Relaxed point defects in Na4Zn3S5 (Pnma)

Each is one defect in a periodic cell, named by the atoms that it adds and removes. Nearby atoms may have rearranged, and its site needn't be the most stable one. Unless it was free, the lattice is the bulk crystal's, which may come from another functional.

P in place of one S atom (Na48PS59Zn36, charge +1), relaxed in r2SCAN:
144
Lattice="0 -11.6745 0 -13.0929 0 0 0 0 -18.5765" pbc="T T T"
Zn -9.266 -10.702 -18.375
S -4.504 -10.702 -18.161
S -4.461 -6.802 -18.185
S -4.46 -2.927 -18.185
Zn -9.272 -6.791 -17.805
Zn -9.271 -2.938 -17.807
Na -1.535 -10.701 -17.69
Na -1.356 -6.811 -17.695
Na -1.354 -2.919 -17.695
S -11.577 -6.824 -17.346
S -11.576 -2.907 -17.346
Na -6.373 -8.65 -17.169
Na -6.368 -1.078 -17.166
Na -6.358 -4.864 -17.056
P -10.905 -10.703 -16.741
Zn -12.04 -4.865 -16.11
Zn -11.959 -8.705 -15.953
Zn -11.959 -1.026 -15.952
S -8.934 -10.702 -15.729
S -8.147 -6.85 -15.729
S -8.147 -2.88 -15.729
S -1.266 -8.771 -15.604
S -1.327 -4.864 -15.602
S -1.266 -0.959 -15.605
Na -3.453 -10.702 -15.522
Na -3.453 -6.812 -15.541
Na -3.452 -2.918 -15.541
Zn -8.818 -4.865 -14.529
Zn -8.999 -8.605 -14.39
Zn -8.999 -1.126 -14.389
Na -12.942 -10.702 -14.145
Na -13.014 -6.739 -14.149
Na -13.014 -2.991 -14.147
S -11.049 -4.864 -14.021
S -4.546 -8.777 -13.939
S -4.548 -4.864 -13.92
S -4.545 -0.953 -13.939
Na -6.523 -10.702 -13.778
S -11.19 -8.644 -13.729
Na -6.412 -6.817 -13.696
Na -6.413 -2.912 -13.697
S -11.19 -1.085 -13.729
Zn -2.299 -8.767 -13.362
Zn -2.298 -0.961 -13.363
Zn -2.329 -4.864 -13.337
Na -10.024 -10.702 -12.297
S -7.87 -8.766 -12.306
S -7.863 -4.865 -12.301
S -7.869 -0.963 -12.304
S -1.612 -10.702 -12.161
S -1.634 -6.813 -12.154
Na -10.045 -6.7 -12.229
Na -10.045 -3.028 -12.228
S -1.635 -2.916 -12.154
Zn -5.47 -8.778 -11.806
Zn -5.48 -4.863 -11.784
Zn -5.471 -0.951 -11.807
Na -12.895 -8.751 -10.883
Na -12.892 -0.977 -10.886
Na -13.005 -4.864 -10.753
S -5.059 -10.702 -10.52
S -5.063 -6.822 -10.534
S -5.063 -2.906 -10.534
Na -7.929 -10.701 -10.158
Na -7.892 -6.815 -10.159
Na -7.891 -2.915 -10.159
Zn -2.723 -10.702 -10.074
Zn -2.741 -6.821 -10.065
Zn -2.741 -2.908 -10.065
S -11.011 -10.702 -9.681
S -11.039 -6.805 -9.659
S -11.04 -2.924 -9.659
S -2.073 -8.759 -8.889
S -2.105 -4.865 -8.878
S -2.072 -0.97 -8.889
Zn -10.366 -8.759 -8.494
Zn -10.365 -4.864 -8.486
Zn -10.365 -0.97 -8.494
Na -5.157 -8.756 -8.415
Na -5.154 -4.864 -8.421
Na -5.157 -0.973 -8.415
S -8.035 -8.756 -8.078
S -8.032 -4.864 -8.087
S -8.033 -0.972 -8.08
Na -0.141 -10.702 -7.789
Na -0.165 -6.826 -7.747
Na -0.166 -2.903 -7.747
Zn -7.591 -10.702 -6.813
Zn -7.594 -6.808 -6.819
Zn -7.595 -2.92 -6.819
S -11.497 -8.762 -6.413
S -11.516 -4.864 -6.426
S -11.498 -0.966 -6.413
S -5.21 -10.702 -6.302
S -5.214 -6.811 -6.307
S -5.214 -2.916 -6.305
Na -3.06 -8.761 -6.25
Na -3.076 -4.864 -6.231
Na -3.06 -0.967 -6.248
Zn -10.784 -10.702 -5.232
Zn -10.796 -6.798 -5.245
Zn -10.795 -2.93 -5.245
Na -6.663 -8.752 -4.906
Na -6.664 -4.864 -4.914
Na -6.663 -0.976 -4.904
S -8.549 -10.701 -4.692
S -8.558 -6.801 -4.706
S -8.557 -2.927 -4.706
S -1.99 -10.701 -4.585
S -2.005 -6.82 -4.593
S -2.005 -2.909 -4.593
Na -0.11 -8.759 -4.384
Na -0.135 -4.864 -4.402
Na -0.111 -0.97 -4.386
Zn -4.232 -10.701 -4.081
Zn -4.243 -6.814 -4.085
Zn -4.242 -2.915 -4.084
Na -9.633 -8.741 -3.116
Na -9.623 -4.864 -3.063
Na -9.631 -0.987 -3.116
S -11.764 -6.799 -2.99
S -11.765 -2.928 -2.99
S -11.742 -10.702 -2.917
S -4.928 -8.756 -2.871
S -4.938 -4.865 -2.881
S -4.928 -0.972 -2.871
Zn -1.038 -10.702 -2.472
Zn -1.048 -6.81 -2.481
Zn -1.048 -2.918 -2.481
Na -6.621 -10.701 -1.66
Na -6.665 -6.774 -1.636
Na -6.664 -2.955 -1.636
S -1.471 -8.766 -1.185
S -1.476 -4.864 -1.207
S -1.472 -0.962 -1.184
Na -11.701 -8.654 -0.895
Na -11.71 -4.865 -0.883
Na -11.702 -1.072 -0.896
Zn -3.814 -8.748 -0.795
Zn -3.802 -4.865 -0.812
Zn -3.814 -0.981 -0.796
S -8.525 -8.684 -0.537
S -8.524 -1.044 -0.537
S -8.597 -4.865 -0.409
